Relaxed surfaces of InAl2N3 (Cmc21)

Miller indices refer to the conventional cell with roughly a = 9.8 Å, b = 5.6 Å, c = 5.2 Å. A slab's termination, or an adsorbate's site, needn't be the most stable one. Unless it was free, the lattice is the bulk crystal's, which may come from another functional.

A (100) slab (12 Al, 6 In and 18 N atoms), relaxed in r2SCAN with the first 12 atoms held:
36
Lattice="5.1991 0 0 0 5.6119 0 0 0 27.3044" pbc="T T F"
N 2.183 1.676 12.05
In 5.198 1.807 12.05
In 2.598 3.805 12.05
N 4.782 3.936 12.05
Al 2.627 0.916 13.725
Al 0.027 4.696 13.725
N 4.522 0.834 13.856
N 1.922 4.778 13.856
N 1.922 1.972 15.124
N 4.522 3.64 15.124
Al 0.027 1.89 15.254
Al 2.627 3.722 15.254
In 2.704 0.929 7.249
N 4.791 1.116 7.15
N 2.192 4.495 7.15
In 0.104 4.683 7.249
Al 0.031 1.883 8.815
Al 2.631 3.729 8.815
N 1.925 1.98 8.967
N 4.524 3.632 8.967
N 4.528 0.836 10.247
N 1.928 4.776 10.247
Al 2.631 0.916 10.38
Al 0.031 4.696 10.38
In 2.601 0.996 16.914
N 4.79 1.146 16.941
N 2.191 4.466 16.941
In 0.001 4.616 16.914
Al 0.014 1.9 18.673
Al 2.614 3.712 18.673
N 1.913 1.968 18.75
N 4.513 3.644 18.75
Al 2.701 0.749 19.89
Al 0.102 4.863 19.89
N 4.478 0.837 19.997
N 1.878 4.775 19.997

A (110) slab (12 Al, 6 In and 18 N atoms), relaxed in r2SCAN:
36
Lattice="5.1991 0 0 0 5.6291 0 0 0 27.3285" pbc="T T F"
N 1.888 5.362 7.202
In 2.667 3.438 7.3
N 4.743 3.385 7.319
Al 0.138 5.083 7.424
N 4.506 0.585 8.622
Al 2.611 0.521 8.722
Al 0.015 2.326 8.778
N 1.911 2.258 8.948
N 2.182 5.077 10.258
N 4.52 3.07 10.41
Al 2.623 3.238 10.422
In 5.189 5.128 10.401
Al 0.021 2.395 12.026
N 1.916 2.55 12.032
In 2.591 0.5 12.103
N 4.775 0.568 12.226
N 4.516 3.382 13.48
Al 2.622 3.309 13.613
Al 0.022 5.117 13.716
N 1.917 5.045 13.848
N 2.176 2.23 15.102
In 5.19 2.298 15.225
N 4.516 0.248 15.297
Al 2.62 0.402 15.303
In 2.59 3.299 16.927
Al 0.023 5.189 16.907
N 1.92 5.357 16.918
N 4.782 3.349 17.071
N 4.51 0.539 18.38
Al 2.615 0.471 18.55
Al 0.012 2.276 18.606
N 1.907 2.213 18.706
Al 2.737 3.343 19.904
In 0.067 4.989 20.029
N 2.143 5.042 20.01
N 4.487 3.064 20.127

A (010) slab (16 Al, 8 In and 24 N atoms), relaxed in r2SCAN:
48
Lattice="5.1991 0 0 0 9.7598 0 0 0 23.896" pbc="T T F"
N 4.489 1.811 7.22
N 4.489 7.949 7.22
In 2.717 4.88 7.483
N 4.775 4.88 7.519
Al 2.769 1.651 7.561
Al 2.769 8.108 7.561
N 2.133 0 8.015
In 5.185 0 7.988
Al 5.194 3.208 8.167
Al 5.194 6.552 8.167
N 1.894 3.083 8.304
N 1.894 6.677 8.304
N 4.507 3.074 9.985
N 4.507 6.686 9.985
Al 2.625 3.212 10.101
Al 2.625 6.548 10.101
In 2.604 0 10.206
N 4.776 0 10.251
N 2.163 4.88 10.819
In 5.177 4.88 10.924
Al 0.007 1.668 11.007
Al 0.007 8.092 11.007
N 1.904 1.807 11.119
N 1.904 7.953 11.119
N 4.504 1.807 12.777
N 4.504 7.953 12.777
Al 2.607 1.668 12.889
Al 2.607 8.092 12.889
In 2.578 4.88 12.972
N 4.763 4.88 13.077
N 2.177 0 13.645
In 0.005 0 13.69
Al 0.025 3.212 13.795
Al 0.025 6.548 13.795
N 1.908 3.074 13.911
N 1.908 6.686 13.911
N 4.494 3.083 15.592
N 4.494 6.677 15.592
Al 2.595 3.208 15.729
Al 2.595 6.552 15.729
In 2.585 0 15.908
N 4.732 0 15.881
Al 0.169 1.651 16.335
Al 0.169 8.108 16.335
In 0.117 4.88 16.413
N 2.176 4.88 16.377
N 1.89 1.811 16.676
N 1.89 7.949 16.676

A (310) slab (16 Al, 8 In and 24 N atoms), relaxed in r2SCAN:
48
Lattice="5.1991 0 0 0 9.73 0 0 0 23.93" pbc="T T F"
N 2.184 3.9 7.193
N 1.893 7.484 7.235
In 0.121 3.988 7.346
Al 0.164 7.393 7.547
N 1.885 0.817 7.55
Al 0.129 0.774 7.652
N 4.485 8.925 8.027
In 2.585 5.741 8.138
Al 2.584 8.946 8.095
Al 2.587 2.381 8.181
N 4.49 2.271 8.309
N 4.743 5.829 8.285
N 1.912 2.615 9.988
N 2.183 8.76 10.004
Al 0.029 2.488 10.09
Al 0.029 5.659 10.157
In 0.008 8.865 10.155
N 1.911 5.679 10.285
N 4.508 4.057 10.818
Al 2.611 4.067 10.946
In 2.581 0.872 11.042
Al 2.612 7.253 11.035
N 4.768 0.99 11.134
N 4.509 7.104 11.135
N 2.169 3.865 12.796
N 1.909 7.481 12.795
In 5.181 3.983 12.888
Al 0.012 7.332 12.895
Al 0.011 0.788 12.984
N 1.909 0.798 13.112
N 4.511 8.906 13.645
Al 2.628 2.367 13.84
In 2.608 5.72 13.775
Al 2.628 8.926 13.773
N 4.511 2.24 13.943
N 4.782 5.825 13.926
N 1.891 2.584 15.621
N 2.143 8.756 15.645
Al 5.187 2.474 15.749
Al 5.184 5.639 15.835
In 5.185 8.844 15.792
N 1.886 5.66 15.903
Al 2.729 4.081 16.278
N 4.484 4.038 16.38
Al 2.764 7.192 16.383
In 2.72 0.867 16.584
N 4.784 0.955 16.737
N 4.493 7.101 16.696

A (100) slab (24 Al, 12 In and 36 N atoms), relaxed in r2SCAN:
72
Lattice="5.1991 0 0 0 11.2237 0 0 0 28.9796" pbc="T T F"
N 4.773 1.121 7.128
N 2.175 10.107 7.118
In 2.708 0.898 7.243
In 0.109 10.329 7.233
Al 5.195 1.948 8.768
Al 2.595 9.276 8.758
N 1.896 1.979 8.934
N 4.497 9.244 8.922
N 4.488 3.621 9.029
N 1.889 7.601 9.016
Al 2.723 3.602 9.142
Al 0.123 7.62 9.13
N 4.517 0.836 10.22
N 1.918 10.391 10.209
Al 0.008 4.684 10.334
N 1.902 4.778 10.269
N 4.502 6.443 10.258
Al 2.607 6.537 10.321
Al 2.623 0.897 10.371
Al 0.024 10.329 10.358
N 2.175 1.694 12.033
In 5.18 1.83 12.019
In 2.581 9.394 12.004
N 4.773 9.53 12.014
In 2.599 3.826 12.113
N 4.783 3.962 12.072
N 2.181 7.26 12.052
In 0 7.395 12.097
Al 2.618 0.92 13.715
Al 2.62 6.525 13.727
Al 0.02 10.316 13.685
N 4.517 0.843 13.843
Al 0.019 4.687 13.758
N 1.914 10.391 13.818
N 1.913 4.78 13.902
N 4.509 6.433 13.878
N 1.917 1.963 15.137
N 1.909 7.596 15.102
N 4.512 9.249 15.078
N 4.514 3.639 15.162
Al 2.619 9.343 15.221
Al 0.018 1.886 15.264
Al 2.619 3.714 15.295
Al 0.02 7.505 15.253
N 4.774 1.112 16.947
In 2.599 6.634 16.882
N 4.781 6.77 16.927
N 2.183 10.068 16.908
In 0 10.203 16.867
In 2.581 0.976 16.961
N 2.173 4.5 16.965
In 5.18 4.636 16.976
Al 0.024 1.909 18.609
Al 2.623 3.701 18.621
Al 2.607 9.346 18.646
Al 0.008 7.493 18.659
N 1.903 7.586 18.721
N 4.502 9.252 18.711
N 1.917 1.97 18.76
N 4.517 3.639 18.771
Al 2.723 6.41 19.849
Al 0.123 10.428 19.838
N 4.496 0.827 20.046
N 4.488 6.429 19.964
N 1.888 10.408 19.951
N 1.897 4.785 20.057
Al 2.595 0.858 20.211
Al 5.195 4.754 20.222
In 0.108 1.908 21.737
In 2.708 3.701 21.747
N 2.174 1.685 21.852
N 4.774 3.923 21.861
